Relaxed crystal structures

CaSn3 (Pm-3m), relaxed in r2SCAN:
{"group": "Pm-3m", "cell": {"a": 4.739}, "sites": [["Ca", "1a", 0, 0, 0], ["Sn", "3c", 0, 0.5, 0.5]]}

Ca2Sn (Pnma), relaxed in r2SCAN:
{"group": "Pnma", "cell": {"a": 7.927, "b": 5.066, "c": 9.533}, "sites": [["Ca", "4c", 0.0216, 0.25, 0.6838], ["Ca", "4c", 0.1574, 0.25, 0.0715], ["Sn", "4c", 0.2507, 0.25, 0.3921]]}

CaSn (Cmcm), relaxed in r2SCAN:
{"group": "Cmcm", "cell": {"a": 4.818, "b": 11.521, "c": 4.37}, "sites": [["Ca", "4c", 0, 0.1335, 0.25], ["Sn", "4c", 0, 0.4155, 0.25]]}

Ca2Sn (Fm-3m), relaxed in r2SCAN:
{"group": "Fm-3m", "cell": {"a": 7.544}, "sites": [["Ca", "8c", 0.25, 0.25, 0.25], ["Sn", "4a", 0, 0, 0]]}

Ca3Sn2 (P4/mbm), relaxed in r2SCAN:
{"group": "P4/mbm", "cell": {"a": 8.282, "c": 4.592}, "sites": [["Ca", "2a", 0, 0, 0], ["Ca", "4h", 0.1698, 0.6698, 0.5], ["Sn", "4g", 0.3756, 0.8756, 0]]}

Ca2Sn (P63/mmc), relaxed in r2SCAN:
{"group": "P6_3/mmc", "cell": {"a": 5.376, "c": 7.195}, "sites": [["Ca", "2a", 0, 0, 0], ["Ca", "2d", "1/3", "2/3", 0.75], ["Sn", "2c", "1/3", "2/3", 0.25]]}

Ca2Sn (P-62m), relaxed in r2SCAN:
{"group": "P-62m", "cell": {"a": 8.314, "c": 4.861}, "sites": [["Ca", "3f", 0.255, 0, 0], ["Ca", "3g", 0.582, 0, 0.5], ["Sn", "2c", "1/3", "2/3", 0], ["Sn", "1b", 0, 0, 0.5]]}
